Relaxed structures from a DFT study of these cases:
- Al on Zn's site with added H near the interface of amorphous HfO2 on amorphous InGaZn4O7
- Al on Zn's site near the interface of amorphous HfO2 on amorphous InGaZn4O7

They can include metastable forms and reference structures, such as a clean host or a free molecule. Learned potentials proposed many of the starting structures, and made any amorphous part.

A periodic cell (Ga11HHf40In11O157Zn44, charge +1), relaxed in r2SCAN:
264
Lattice="11 0 0 0 11 0 0 0 26.5684" pbc="T T T"
O 4.385 8.614 0.148
O 10.952 7.108 0.548
O 2.949 6.474 0.655
In 1.419 2.513 0.807
O 6.771 8.959 0.914
O 9.71 9.486 0.863
Zn 0.158 10.76 1.031
Zn 7.339 7.102 1.104
O 6.171 5.534 1.32
Zn 5.911 1.803 1.431
Zn 2.847 8.351 1.443
O 1.308 4.47 1.452
O 1.844 9.941 1.525
O 5.183 10.98 1.533
In 7.988 10.505 1.573
O 10.837 1.557 2.007
Zn 4.423 6.029 1.956
Zn 3.332 0.032 2.115
Zn 10.17 7.928 2.162
O 7.786 1.438 2.308
O 2.598 1.826 2.418
Zn 5.544 9.131 2.502
O 5.459 3.209 2.696
O 8.916 4.116 2.711
Zn 6.964 4.389 2.673
Ga 9.29 2.343 2.757
O 8.427 7.253 2.78
O 4.243 7.795 2.884
Zn 1.464 5.193 3.179
In 3.658 3.188 3.636
O 3.454 5.404 3.597
O 0.127 6.518 3.635
O 7.062 9.958 3.579
Zn 0.977 1.799 3.678
O 10.282 9.17 3.89
O 4 10.599 4
In 9.067 5.732 4.118
Zn 5.797 0.255 4.34
O 1.672 3.517 4.38
O 9.946 1.834 4.498
Zn 8.237 8.702 4.454
O 7.099 4.918 4.647
Ga 3.631 7.035 4.604
O 2.21 8.361 4.576
Zn 10.172 10.909 4.738
Ga 0.425 7.961 4.75
O 1.287 0.304 5.098
O 4.952 2.056 5.05
Ga 2.759 10.037 5.155
Zn 5.991 3.589 5.255
O 8.31 7.203 5.672
O 5.066 7.385 5.713
O 10.092 4.989 5.845
Zn 1.106 4.722 5.873
Zn 9.736 3.096 5.981
Zn 6.574 6.209 6.129
O 8.956 10.252 6.11
O 2.417 6.124 6.223
O 6.047 10.848 6.355
Ga 1.217 1.367 6.643
O 0.129 7.912 6.563
Zn 4.705 1.287 6.784
Zn 5.346 8.982 6.755
O 0.565 3.044 6.904
O 5.291 4.528 6.87
O 3.312 9.507 6.886
Ga 7.743 0.278 6.974
O 8.188 2.262 7.033
In 9.483 6.595 7.334
O 2.875 1.134 7.42
Zn 10.345 9.546 7.432
Zn 3.672 5.349 7.503
Zn 2.008 7.709 7.521
O 0.032 0.399 7.68
H 8.644 2.208 7.891
O 7.587 5.553 7.961
O 6.349 8.371 8.355
O 5.259 2.029 8.494
In 6.446 3.761 8.477
Ga 2.673 10.483 8.475
Zn 0.649 3.898 8.716
O 10.668 5.562 8.727
O 7.694 0.235 8.785
O 3.458 6.952 8.846
O 9.42 8.388 8.771
O 1.369 9.179 8.752
O 2.612 4.177 8.894
Zn 3.306 2.376 9.21
Ga 0.223 0.946 9.443
Zn 4.646 8.376 9.479
In 6.763 6.512 9.63
O 4.184 10.268 9.605
Zn 5.728 0.574 9.67
O 2.027 0.807 9.835
O 10.629 2.619 9.783
In 7.726 9.352 9.849
O 5.337 4.947 10.029
O 7.351 3.15 10.402
In 10.965 8.963 10.354
O 10.098 10.896 10.393
Zn 8.229 1.374 10.502
In 3.258 5.556 10.46
Ga 10.297 5.935 10.464
O 8.447 6.144 10.882
O 6.067 8.037 10.878
O 4.094 2.11 11.018
O 0.595 7.109 11.029
O 6.891 0.007 11.126
Zn 5.569 3.381 11.393
In 3.315 0 11.543
O 8.967 8.878 11.527
Zn 8.42 4.292 11.643
O 10.424 4.566 11.715
Zn 10.765 2.644 11.762
O 1.571 9.795 11.897
O 2.291 4.603 12.077
O 3.722 6.925 12.072
Zn 2.075 7.968 12.193
O 9.083 1.62 12.313
Zn 9.435 10.652 12.271
Zn 2.747 2.676 12.394
Zn 8.313 7.402 12.577
Ga 5.166 7.969 12.618
O 4.706 9.762 12.59
O 1.016 1.826 12.949
Zn 6.369 10.802 12.981
Zn 0.548 5.455 13.086
O 5.132 4.034 13.171
O 3.704 0.963 13.444
O 6.562 7.028 13.418
O 8.173 4.117 13.556
Zn 3.466 5.12 13.629
Zn 1.044 10.878 13.701
O 6.537 1.642 13.792
O 1.395 7.115 13.775
Ga 8.272 2.292 13.897
O 9.574 6.657 13.877
O 10.22 9.973 13.887
Zn 6.477 5.095 13.988
O 7.177 9.59 14.28
O 2.94 3.214 14.39
Zn 10.753 8.124 14.352
O 10.92 4.262 14.626
Zn 4.073 10.275 14.605
Hf 4.796 2.25 14.689
O 4.531 8.202 14.694
O 2.188 9.716 14.858
Hf 1.127 2.692 14.985
O 9.334 1.528 15.189
Hf 9.278 5.257 15.349
O 3.104 5.757 15.442
Hf 2.588 7.715 15.423
Hf 8.753 10.323 15.384
Hf 6.519 7.846 15.539
O 0.997 0.849 15.588
O 7.267 5.894 15.616
O 4.754 0.686 16.008
O 5.093 3.772 16.039
O 8.48 8.339 16.112
O 8.191 3.746 16.216
O 0.658 7.932 16.161
O 7.529 0.469 16.531
O 10.261 9.99 16.63
O 1.823 3.314 16.803
Hf 1.322 10.275 16.869
O 5.38 6.577 17.011
O 5.877 9.109 17.005
Hf 3.376 4.638 17.134
O 9.817 6.018 17.122
Hf 8.727 2.065 17.235
O 2.918 8.785 17.175
Hf 6.599 4.714 17.379
Hf 10.116 8.02 17.481
Hf 5.843 0.075 17.663
O 1.948 0.699 18.079
O 10.241 3.509 18.066
Hf 4.473 7.924 18.194
O 10.159 1.023 18.291
O 7.241 2.871 18.334
O 2.97 6.239 18.318
Hf 0.903 2.303 18.513
O 4.884 4.274 18.5
O 0.358 9.374 18.644
O 7.683 5.812 18.737
O 8.757 8.66 18.919
O 7.498 0.296 18.994
O 4.734 9.879 18.968
O 5.09 1.49 19.205
O 2.312 3.805 19.209
Hf 9.563 5.107 19.187
O 0.262 6.819 19.305
Hf 9.356 10.602 19.566
O 5.628 7.41 19.834
Hf 4.183 3.227 20.087
Hf 1.83 5.668 20.089
Hf 7.202 1.984 20.32
Hf 7.655 7.681 20.295
O 8.641 3.632 20.385
Hf 1.071 8.776 20.387
O 0.623 1.99 20.512
O 2.74 7.56 20.629
O 2.391 10.313 20.566
Hf 4.353 10.967 20.558
O 10.938 4.663 20.742
O 8.978 1.115 20.847
O 8.967 6.392 20.943
O 5.889 3.409 21.112
O 10.868 10.336 21.051
O 3.329 1.668 21.178
O 3.565 4.99 21.198
O 8.336 9.509 21.285
O 6.159 0.511 21.433
Hf 10.007 2.735 21.566
Hf 4.682 7.359 21.673
Hf 1.582 0.721 21.84
O 4.705 9.431 21.885
O 10.947 7.97 22.062
O 6.702 7.968 22.164
O 1.397 5.923 22.318
Hf 10.208 5.886 22.474
O 7.848 2.52 22.672
O 5.735 5.869 22.658
Hf 6.584 10.021 22.711
Hf 9.879 9.855 22.845
O 10.834 1.135 22.949
O 1.716 3.223 22.926
Hf 6.531 4.05 22.977
O 1.625 9.711 22.998
Hf 2.938 4.649 23.139
O 10.296 3.927 23.21
O 3.567 7.295 23.366
O 8.268 5.465 23.452
Hf 1.536 7.697 23.458
O 4.612 3.465 23.639
O 8.273 10.865 23.562
O 2.381 0.978 23.779
O 8.834 8.244 23.778
Hf 7.101 7.061 24.095
O 5.711 0.59 24.249
Hf 0.523 2.463 24.471
O 10.959 6.702 24.483
O 6.042 8.878 24.51
Hf 7.754 1.492 24.647
O 10.773 9.664 24.736
Hf 4.054 1.876 24.872
Zn 9.123 4.13 24.901
O 2.462 5.672 24.851
O 7.16 3.553 24.979
Hf 1.834 10.421 24.988
O 9.536 2.088 25.111
O 5.593 6.111 25.269
O 2.138 8.406 25.284
Hf 3.909 7.166 25.468
O 2.376 2.913 25.559
Hf 9.845 8.085 25.637
O 3.648 0.021 25.791
O 10.973 4.093 25.751
O 8.183 6.987 25.914
O 0.806 0.866 26.041
Hf 5.553 10.177 26.062
O 7.277 0.385 26.319
Zn 5.888 4.397 26.253
O 5.065 2.619 26.428
Hf 1.088 5.641 26.383

A periodic cell (Ga11HHf40In11O157Zn44, charge +1), relaxed in r2SCAN:
264
Lattice="11 0 0 0 11 0 0 0 26.5684" pbc="T T T"
O 4.361 8.581 0.184
O 10.932 7.089 0.534
O 2.89 6.442 0.723
In 1.437 2.492 0.831
O 6.752 8.942 0.927
O 9.705 9.472 0.865
Zn 0.165 10.739 1.04
Zn 7.302 7.075 1.077
O 6.159 5.512 1.321
Zn 5.888 1.769 1.424
O 1.177 4.445 1.473
Zn 2.84 8.342 1.487
O 5.153 10.953 1.539
O 1.834 9.93 1.622
In 7.976 10.491 1.576
O 10.852 1.529 2.018
Zn 4.422 5.962 1.991
Zn 10.155 7.924 2.14
Zn 3.321 0.049 2.176
O 7.792 1.407 2.353
O 2.611 1.875 2.466
Zn 5.498 9.102 2.506
O 5.371 3.228 2.573
O 8.892 4.09 2.646
Zn 6.92 4.322 2.688
O 8.423 7.207 2.743
Ga 9.305 2.33 2.779
Zn 1.549 5.508 2.944
O 4.23 7.719 2.925
O 3.353 5.324 3.627
O 0.119 6.592 3.57
O 7.053 9.906 3.572
Zn 1.018 1.704 3.671
In 3.769 3.118 3.801
O 10.19 9.195 3.948
O 4.022 10.584 4.03
In 9.068 5.67 4.073
Zn 8.166 8.55 4.304
Zn 5.849 0.22 4.37
O 10.011 1.901 4.514
O 7.113 4.879 4.606
O 2.196 8.346 4.588
Ga 3.599 6.986 4.667
Ga 0.395 8.003 4.741
Zn 10.176 10.947 4.755
O 5.165 2.014 5.037
O 1.99 3.002 4.964
O 1.282 0.249 5.13
Ga 2.756 10.024 5.173
Zn 6.438 3.362 5.488
O 8.3 7.189 5.643
O 5.067 7.359 5.724
O 10.127 4.987 5.773
Zn 1.12 4.675 5.895
Zn 9.607 3.107 6.11
Zn 6.556 6.134 6.091
O 2.457 6.081 6.208
Ga 1.48 1.713 6.389
O 9.227 10.675 6.422
O 6.126 10.815 6.378
O 0.147 7.865 6.551
Zn 5.415 8.972 6.732
Zn 4.785 1.285 6.776
O 7.824 2.465 6.77
O 5.38 4.5 6.869
O 3.337 9.487 6.89
Ga 7.728 0.552 7.011
O 0.43 3.103 7.012
H 10.344 0.631 7.25
In 9.485 6.574 7.303
O 2.944 1.169 7.365
Zn 3.756 5.316 7.491
Zn 2.046 7.704 7.514
Zn 10.444 9.467 7.488
O 0.243 0.579 7.66
O 7.652 5.553 7.954
O 6.378 8.364 8.349
In 6.615 3.687 8.426
Ga 2.688 10.524 8.415
O 5.286 2.033 8.51
O 10.696 5.621 8.729
O 1.299 9.26 8.657
O 7.692 0.322 8.814
Zn 0.677 3.964 8.765
O 3.459 6.971 8.826
O 9.428 8.38 8.783
O 2.65 4.194 8.875
Zn 3.38 2.41 9.194
Zn 4.666 8.39 9.449
Ga 0.299 1.049 9.492
In 6.773 6.504 9.599
O 4.184 10.272 9.58
Zn 5.742 0.576 9.685
O 2.09 0.83 9.796
In 7.741 9.38 9.809
O 10.71 2.695 9.871
O 5.354 4.954 9.999
O 10.14 10.949 10.342
O 7.383 3.189 10.422
In 3.295 5.566 10.446
In 10.984 9.013 10.365
Zn 8.248 1.411 10.472
Ga 10.301 5.996 10.461
O 8.452 6.188 10.88
O 6.078 8.043 10.855
O 4.111 2.131 11.028
O 0.617 7.158 11.014
O 6.915 0.013 11.137
Zn 5.585 3.422 11.362
In 3.34 0.021 11.524
O 8.984 8.926 11.507
Zn 8.434 4.342 11.649
O 10.429 4.639 11.734
Zn 10.77 2.716 11.826
O 1.589 9.823 11.875
O 2.305 4.623 12.067
O 3.732 6.936 12.069
Zn 2.096 7.993 12.18
Zn 9.432 10.696 12.241
O 9.094 1.651 12.302
Zn 2.761 2.697 12.392
Zn 8.318 7.447 12.561
Ga 5.186 7.983 12.576
O 4.709 9.769 12.581
O 1.029 1.851 12.966
Zn 6.373 10.812 12.976
Zn 0.574 5.488 13.09
O 5.144 4.05 13.161
O 3.709 0.971 13.444
O 6.565 7.053 13.409
O 8.184 4.14 13.562
Zn 3.485 5.139 13.619
Zn 1.046 10.91 13.702
O 6.542 1.65 13.794
O 1.397 7.153 13.763
Ga 8.27 2.311 13.881
O 9.56 6.698 13.884
O 10.22 10.009 13.866
Zn 6.482 5.117 13.978
Zn 10.755 8.159 14.337
O 7.172 9.601 14.281
O 2.952 3.233 14.39
O 10.931 4.291 14.629
Zn 4.074 10.286 14.598
Hf 4.803 2.26 14.684
O 4.526 8.227 14.706
O 2.18 9.744 14.862
Hf 1.141 2.721 14.994
O 9.321 1.545 15.181
Hf 9.278 5.285 15.342
O 3.1 5.778 15.433
Hf 2.586 7.737 15.415
Hf 8.75 10.346 15.37
Hf 6.513 7.863 15.528
O 0.99 0.882 15.604
O 7.262 5.913 15.613
O 4.759 0.699 16.007
O 5.1 3.787 16.033
O 8.473 8.362 16.11
O 8.196 3.773 16.222
O 0.651 7.946 16.152
O 7.535 0.473 16.54
O 10.258 10.01 16.612
O 1.835 3.337 16.814
Hf 1.315 10.29 16.869
O 5.363 6.569 17.01
O 5.875 9.108 17.009
Hf 3.385 4.664 17.127
O 9.811 6.034 17.129
Hf 8.73 2.082 17.221
O 2.907 8.79 17.178
Hf 6.594 4.717 17.372
Hf 10.099 8.04 17.462
Hf 5.841 0.075 17.662
O 1.943 0.709 18.086
O 10.241 3.519 18.063
Hf 4.467 7.925 18.19
O 10.143 1.032 18.295
O 7.232 2.857 18.322
O 2.967 6.242 18.336
Hf 0.9 2.312 18.516
O 4.878 4.266 18.5
O 0.334 9.388 18.637
O 7.67 5.81 18.74
O 8.747 8.653 18.921
O 7.478 0.272 19.006
O 4.726 9.878 18.965
O 5.081 1.485 19.209
O 2.3 3.8 19.233
Hf 9.55 5.109 19.187
O 0.273 6.836 19.329
Hf 9.346 10.599 19.558
O 5.61 7.408 19.841
Hf 4.173 3.22 20.085
Hf 1.823 5.662 20.104
Hf 7.186 1.969 20.311
Hf 7.641 7.679 20.297
O 8.63 3.62 20.377
Hf 1.048 8.755 20.375
O 0.609 1.984 20.515
O 2.374 10.299 20.549
Hf 4.336 10.956 20.556
O 10.923 4.663 20.743
O 2.719 7.554 20.663
O 8.961 1.1 20.85
O 8.954 6.388 20.942
O 5.881 3.398 21.11
O 10.854 10.321 21.051
O 3.312 1.657 21.178
O 3.567 4.994 21.203
O 8.322 9.497 21.287
O 6.14 0.5 21.436
Hf 9.988 2.721 21.565
Hf 4.665 7.348 21.679
Hf 1.564 0.7 21.826
O 4.677 9.421 21.893
O 10.934 7.96 22.067
O 6.681 7.963 22.17
O 1.387 5.908 22.332
Hf 10.195 5.873 22.471
O 7.839 2.504 22.678
O 5.725 5.857 22.669
Hf 6.55 10.018 22.723
Hf 9.846 9.839 22.832
O 10.822 1.122 22.943
O 1.719 3.233 22.956
Hf 6.524 4.035 22.974
O 1.644 9.694 22.989
Hf 2.946 4.653 23.147
O 10.282 3.911 23.204
O 8.255 5.452 23.446
O 3.557 7.252 23.389
Hf 1.529 7.693 23.448
O 4.607 3.446 23.636
O 8.249 10.845 23.574
O 2.348 0.973 23.776
O 8.82 8.22 23.771
Hf 7.077 7.044 24.092
O 5.695 0.558 24.241
Hf 0.517 2.435 24.472
O 10.956 6.681 24.487
O 6.021 8.857 24.525
Hf 7.736 1.478 24.655
O 10.766 9.639 24.715
Hf 4.041 1.852 24.856
Zn 9.105 4.104 24.888
O 2.466 5.63 24.891
O 7.153 3.544 24.979
Hf 1.821 10.403 24.973
O 9.524 2.053 25.106
O 5.568 6.096 25.282
O 2.127 8.386 25.288
Hf 3.876 7.131 25.503
O 2.367 2.883 25.585
Hf 9.83 8.069 25.622
O 10.947 4.064 25.732
O 3.632 10.988 25.777
O 8.168 6.976 25.905
O 0.805 0.835 26.051
Hf 5.53 10.15 26.074
O 7.245 0.375 26.335
Zn 5.876 4.368 26.263
O 5.077 2.573 26.387
Hf 1.037 5.609 26.354

A periodic cell (Ga11HHf40In11O157Zn44, charge +1), relaxed in r2SCAN:
264
Lattice="11 0 0 0 11 0 0 0 26.5684" pbc="T T T"
O 4.349 8.592 0.198
O 10.918 7.118 0.554
In 1.43 2.508 0.846
O 2.862 6.458 0.769
O 9.681 9.511 0.847
O 6.73 8.96 0.945
Zn 0.155 10.755 1.035
Zn 7.304 7.098 1.104
O 6.167 5.521 1.336
Zn 5.822 1.831 1.485
O 1.137 4.462 1.462
Zn 2.844 8.37 1.509
O 5.141 10.993 1.544
O 1.837 9.964 1.615
In 7.948 10.523 1.58
O 10.835 1.553 1.996
Zn 4.425 5.948 2.009
Zn 10.136 7.986 2.149
Zn 3.308 0.091 2.187
O 7.752 1.462 2.313
O 2.564 1.921 2.543
Zn 5.497 9.118 2.532
O 5.301 3.298 2.639
O 8.881 4.129 2.638
Ga 9.283 2.364 2.713
Zn 6.903 4.338 2.723
Zn 1.565 5.607 2.847
O 8.415 7.265 2.764
O 4.247 7.708 2.937
O 0.134 6.603 3.606
O 7.046 9.944 3.58
Zn 0.957 1.754 3.708
O 3.309 5.333 3.667
In 3.688 3.151 3.888
O 10.226 9.218 3.893
O 4.015 10.573 4.011
In 9.085 5.726 4.056
Zn 5.822 0.227 4.392
Zn 8.213 8.666 4.401
O 9.972 1.917 4.46
O 7.174 4.856 4.65
O 2.204 8.35 4.556
Ga 3.608 7.01 4.677
Ga 0.4 8.044 4.749
Zn 10.151 10.967 4.756
O 1.259 0.236 5.079
O 5.092 2.022 5.052
O 1.863 3.01 5.143
Ga 2.747 10.025 5.156
Zn 6.372 3.365 5.478
O 8.342 7.192 5.635
Zn 1.131 4.793 5.736
O 5.08 7.356 5.74
O 10.185 4.974 5.756
Zn 9.442 3.169 5.914
Zn 6.592 6.146 6.104
O 2.454 6.125 6.231
O 8.991 10.457 6.188
O 6.066 10.829 6.394
Ga 1.355 1.54 6.477
O 0.149 7.977 6.564
O 7.786 2.445 6.724
Zn 5.395 8.983 6.745
Zn 4.75 1.286 6.799
O 5.392 4.515 6.867
O 3.313 9.512 6.874
Ga 7.727 0.522 6.961
O 0.125 2.884 7.135
In 9.517 6.658 7.316
O 2.923 1.207 7.401
Zn 10.351 9.658 7.42
Zn 3.786 5.353 7.486
Zn 2.044 7.722 7.55
O 0.367 0.348 7.688
H 10.619 2.455 7.85
O 7.685 5.564 7.942
O 6.399 8.358 8.338
In 6.637 3.685 8.416
Ga 2.664 10.523 8.43
O 5.307 2.044 8.509
O 10.71 5.637 8.724
O 9.465 8.443 8.738
O 7.744 0.314 8.771
Zn 0.767 4.053 8.849
O 3.533 6.929 8.823
O 1.497 9.121 8.85
O 2.682 4.185 8.859
Zn 3.402 2.392 9.209
Zn 4.671 8.402 9.446
Ga 0.355 0.929 9.457
In 6.777 6.501 9.587
O 4.224 10.284 9.555
Zn 5.764 0.571 9.657
O 10.784 2.629 9.76
In 7.754 9.377 9.79
O 2.139 0.821 9.864
O 5.396 4.929 10.004
In -0.001 8.978 10.342
Zn 8.274 1.382 10.445
O 7.42 3.166 10.399
O 10.165 10.926 10.371
In 3.358 5.555 10.456
Ga 10.289 5.984 10.466
O 6.081 8.029 10.848
O 8.452 6.168 10.875
O 4.148 2.134 11.036
O 6.936 0.001 11.107
O 0.579 7.131 11.075
Zn 5.626 3.396 11.367
O 8.984 8.902 11.488
In 3.364 10.998 11.522
Zn 8.447 4.315 11.642
Zn 10.789 2.653 11.75
O 10.449 4.577 11.679
O 1.604 9.814 11.913
O 2.324 4.612 12.044
O 3.742 6.928 12.079
Zn 2.099 7.982 12.188
Zn 9.454 10.665 12.24
O 9.11 1.634 12.28
Zn 2.777 2.68 12.378
Zn 8.325 7.439 12.557
Ga 5.199 7.973 12.574
O 4.736 9.761 12.579
O 1.04 1.847 12.943
Zn 6.398 10.804 12.954
Zn 0.579 5.467 13.055
O 5.161 4.045 13.158
O 3.724 0.957 13.443
O 6.578 7.046 13.408
O 8.2 4.129 13.553
Zn 3.491 5.127 13.618
Zn 1.069 10.888 13.685
O 6.557 1.643 13.772
O 1.413 7.125 13.771
Ga 8.289 2.299 13.861
O 9.574 6.678 13.867
O 10.229 9.988 13.867
Zn 6.498 5.11 13.973
Zn 10.769 8.138 14.328
O 7.183 9.597 14.273
O 2.964 3.224 14.376
O 10.942 4.283 14.612
Zn 4.091 10.277 14.597
Hf 4.817 2.253 14.672
O 4.537 8.217 14.706
O 2.2 9.731 14.869
Hf 1.149 2.708 14.972
O 9.329 1.536 15.17
Hf 9.293 5.274 15.337
O 3.115 5.765 15.437
Hf 2.597 7.724 15.419
Hf 8.76 10.339 15.364
Hf 6.521 7.856 15.527
O 1 0.867 15.58
O 7.274 5.906 15.607
O 4.776 0.696 16.002
O 5.104 3.775 16.032
O 8.483 8.355 16.105
O 8.206 3.768 16.216
O 0.658 7.948 16.151
O 7.546 0.467 16.539
O 10.263 10.01 16.614
O 1.837 3.324 16.801
Hf 1.322 10.283 16.856
O 5.38 6.569 17.011
O 5.885 9.106 17.008
Hf 3.388 4.647 17.126
O 9.824 6.031 17.123
Hf 8.736 2.077 17.214
O 2.914 8.778 17.184
Hf 6.601 4.712 17.367
Hf 10.105 8.039 17.459
Hf 5.85 0.072 17.66
O 1.944 0.705 18.073
O 10.249 3.519 18.059
Hf 4.478 7.922 18.191
O 10.147 1.034 18.296
O 7.238 2.85 18.317
O 2.975 6.233 18.333
Hf 0.905 2.309 18.511
O 4.885 4.262 18.5
O 0.337 9.388 18.636
O 7.679 5.803 18.734
O 8.752 8.649 18.921
O 7.481 0.269 19.009
O 4.735 9.875 18.966
O 5.085 1.486 19.21
O 2.307 3.798 19.223
Hf 9.556 5.106 19.182
O 0.279 6.839 19.33
Hf 9.35 10.598 19.555
O 5.615 7.406 19.849
Hf 4.177 3.222 20.086
Hf 1.832 5.665 20.097
Hf 7.191 1.97 20.31
Hf 7.645 7.683 20.302
O 8.636 3.618 20.371
Hf 1.05 8.756 20.372
O 0.618 1.986 20.515
O 2.377 10.301 20.544
Hf 4.339 10.958 20.552
O 10.931 4.666 20.742
O 2.725 7.556 20.659
O 8.964 1.098 20.851
O 8.956 6.386 20.944
O 5.885 3.401 21.111
O 10.859 10.323 21.052
O 3.315 1.658 21.179
O 3.566 4.996 21.203
O 8.325 9.495 21.286
O 6.142 0.501 21.436
Hf 9.993 2.721 21.561
Hf 4.664 7.356 21.686
Hf 1.57 0.698 21.826
O 4.674 9.425 21.897
O 10.93 7.97 22.073
O 6.68 7.969 22.178
O 1.385 5.923 22.342
Hf 10.201 5.874 22.467
O 7.841 2.513 22.676
O 5.717 5.863 22.681
Hf 6.544 10.024 22.731
Hf 9.839 9.847 22.828
O 10.829 1.131 22.942
O 1.731 3.262 22.982
Hf 6.525 4.041 22.974
O 1.664 9.704 22.99
O 10.281 3.916 23.196
Hf 2.959 4.682 23.156
O 3.548 7.245 23.398
O 8.253 5.464 23.455
Hf 1.521 7.71 23.456
O 4.609 3.459 23.646
O 8.246 10.858 23.564
O 2.35 0.99 23.78
O 8.809 8.238 23.783
Hf 7.072 7.055 24.105
O 5.688 0.575 24.245
Hf 0.521 2.443 24.474
O 10.952 6.694 24.503
O 6.009 8.868 24.532
Hf 7.735 1.482 24.656
O 10.775 9.642 24.704
Hf 4.041 1.869 24.867
Zn 9.1 4.108 24.878
O 2.47 5.631 24.921
O 7.147 3.548 24.98
Hf 1.825 10.417 24.977
O 9.524 2.061 25.105
O 5.559 6.111 25.297
O 2.125 8.395 25.296
Hf 3.864 7.14 25.522
O 2.365 2.883 25.608
Hf 9.818 8.094 25.633
O 10.937 4.078 25.722
O 3.63 0.003 25.784
O 8.156 7 25.919
O 0.803 0.844 26.05
Hf 5.525 10.163 26.083
O 7.255 0.355 26.311
Zn 5.884 4.385 26.267
Hf 1.006 5.631 26.342
O 5.069 2.598 26.412
